Relaxed structures from a DFT study of CHCHCCHC adsorbed on Si-terminated C49-TiSi2(021) (axes a < c < b)

They can include metastable forms and reference structures, such as a clean host or a free molecule. Learned potentials proposed many of the starting structures, and made any amorphous part.

A slab (C5H3Si60Ti30), relaxed in rev-vdW-DF2 with the first 50 atoms held:
98
Lattice="11.7086 0 0 -1.6479 11.592 0 0 0 25" pbc="T T F"
Si 1.822 2.099 6
Si 10.859 4.418 6
Si 8.188 6.736 6
Si 5.517 9.055 6
Si 2.845 11.373 6
Si 8.806 2.053 6.371
Si 6.135 4.371 6.371
Si 3.464 6.689 6.371
Si 0.793 9.008 6.371
Si 9.83 11.326 6.371
Ti 7.108 0.096 7.026
Ti 4.437 2.414 7.026
Ti 1.766 4.732 7.026
Ti -0.906 7.051 7.026
Ti 8.132 9.369 7.026
Ti 11.299 2.226 7.299
Ti 8.627 4.544 7.299
Ti 5.956 6.863 7.299
Ti 3.285 9.181 7.299
Ti 0.614 11.499 7.299
Si 9.6 0.269 7.954
Si 6.929 2.587 7.954
Si 4.258 4.906 7.954
Si 1.586 7.224 7.954
Si -1.085 9.543 7.954
Si 4.876 0.222 8.325
Si 2.205 2.541 8.325
Si -0.466 4.859 8.325
Si 8.571 7.177 8.325
Si 5.9 9.496 8.325
Si 0.732 0.844 9.162
Si 9.77 3.162 9.162
Si 7.098 5.481 9.162
Si 4.427 7.799 9.162
Si 1.756 10.117 9.162
Si 7.717 0.797 9.533
Si 5.045 3.115 9.533
Si 2.374 5.434 9.533
Si -0.297 7.752 9.533
Si 8.74 10.07 9.533
Ti 3.347 1.158 10.188
Ti 0.676 3.477 10.188
Ti 9.713 5.795 10.188
Ti 7.042 8.114 10.188
Ti 4.371 10.432 10.188
Ti 10.209 0.97 10.46
Ti 7.538 3.289 10.46
Ti 4.866 5.607 10.46
Ti 2.195 7.926 10.46
Ti -0.476 10.244 10.46
Si 5.83 1.35 11.104
Si 3.172 3.654 11.146
Si 0.506 5.968 11.143
Si 9.541 8.296 11.141
Si 6.888 10.61 11.135
Si 1.131 1.309 11.505
Si 10.189 3.645 11.502
Si 7.507 5.959 11.513
Si 4.798 8.217 11.469
Si 2.124 10.556 11.47
Si 8.718 1.967 12.339
Si 0.674 8.868 12.322
Si 9.693 11.216 12.326
Si 6.063 4.282 12.36
Si 3.375 6.504 12.352
Si 4.945 11.107 12.666
Si 3.916 1.778 12.758
Si 1.27 4.13 12.829
Si 10.314 6.478 12.821
Si 7.625 8.812 12.863
Ti 11.251 2.174 13.319
Ti 8.617 4.526 13.334
Ti 5.902 6.832 13.333
Ti 3.215 9.105 13.264
Ti 0.543 11.431 13.323
Ti 6.453 2.058 13.589
Ti 1.15 6.677 13.632
Ti 10.161 9.026 13.618
Ti 3.859 4.189 13.691
Ti 7.405 11.383 13.688
Si 5.618 9.329 14.246
Si 3.073 11.541 14.246
Si 2.079 2.368 14.33
Si -0.531 4.769 14.368
Si 8.537 7.115 14.387
Si 8.922 2.301 14.649
Si 0.895 9.097 14.642
Si 9.882 11.444 14.634
Si 3.611 6.714 14.672
Si 6.312 4.708 14.755
C 5.208 3.207 15.082
C 5.906 0.778 15.455
C 6.103 10.506 15.602
C 5.831 2.173 15.816
C 7.099 0.094 15.962
H 6.932 10.22 16.263
H 6.564 2.464 16.588
H 7.558 0.631 16.808

A slab (C5H3Si60Ti30), relaxed in rev-vdW-DF2 with the first 50 atoms held:
98
Lattice="11.7086 0 0 -1.6479 11.592 0 0 0 25" pbc="T T F"
Si 1.822 2.099 6
Si 10.859 4.418 6
Si 8.188 6.736 6
Si 5.517 9.055 6
Si 2.845 11.373 6
Si 8.806 2.053 6.371
Si 6.135 4.371 6.371
Si 3.464 6.689 6.371
Si 0.793 9.008 6.371
Si 9.83 11.326 6.371
Ti 7.108 0.096 7.026
Ti 4.437 2.414 7.026
Ti 1.766 4.732 7.026
Ti -0.906 7.051 7.026
Ti 8.132 9.369 7.026
Ti 11.299 2.226 7.299
Ti 8.627 4.544 7.299
Ti 5.956 6.863 7.299
Ti 3.285 9.181 7.299
Ti 0.614 11.499 7.299
Si 9.6 0.269 7.954
Si 6.929 2.587 7.954
Si 4.258 4.906 7.954
Si 1.586 7.224 7.954
Si -1.085 9.543 7.954
Si 4.876 0.222 8.325
Si 2.205 2.541 8.325
Si -0.466 4.859 8.325
Si 8.571 7.177 8.325
Si 5.9 9.496 8.325
Si 0.732 0.844 9.162
Si 9.77 3.162 9.162
Si 7.098 5.481 9.162
Si 4.427 7.799 9.162
Si 1.756 10.117 9.162
Si 7.717 0.797 9.533
Si 5.045 3.115 9.533
Si 2.374 5.434 9.533
Si -0.297 7.752 9.533
Si 8.74 10.07 9.533
Ti 3.347 1.158 10.188
Ti 0.676 3.477 10.188
Ti 9.713 5.795 10.188
Ti 7.042 8.114 10.188
Ti 4.371 10.432 10.188
Ti 10.209 0.97 10.46
Ti 7.538 3.289 10.46
Ti 4.866 5.607 10.46
Ti 2.195 7.926 10.46
Ti -0.476 10.244 10.46
Si 5.839 1.335 11.141
Si 3.179 3.651 11.143
Si 0.504 5.978 11.133
Si 9.528 8.288 11.105
Si 6.86 10.605 11.139
Si 1.155 1.286 11.475
Si 10.134 3.647 11.478
Si 7.521 5.941 11.513
Si 4.835 8.274 11.514
Si 2.154 10.599 11.517
Si 6.056 4.243 12.329
Si 3.368 6.579 12.318
Si 0.685 8.899 12.338
Si 8.724 1.919 12.381
Si 9.704 11.241 12.375
Si 3.926 1.818 12.82
Si 1.301 4.185 12.82
Si 10.301 6.462 12.775
Si 7.626 8.769 12.781
Si 4.939 11.101 12.816
Ti 11.325 2.299 13.176
Ti 5.92 6.783 13.325
Ti 8.601 4.481 13.379
Ti 3.232 9.147 13.355
Ti 0.526 11.443 13.404
Ti 6.463 2.024 13.587
Ti 3.822 4.378 13.616
Ti 1.137 6.717 13.611
Ti 10.137 8.98 13.565
Ti 7.481 11.292 13.645
Si 8.476 7.052 14.297
Si 5.773 9.32 14.265
Si 4.785 0.107 14.366
Si 2.154 2.474 14.402
Si -0.516 4.847 14.361
Si 3.576 6.782 14.628
Si 0.002 0.54 14.726
Si 9.329 2.25 14.738
Si 6.251 4.415 14.652
Si 0.918 9.12 14.739
C -0.519 10.271 15.076
C 8.602 0.795 15.642
C 8.964 10.941 15.596
C 9.972 9.907 15.759
C 7.653 11.2 16.044
H 7.604 0.913 16.082
H 9.907 9.074 16.468
H 7.143 10.494 16.709
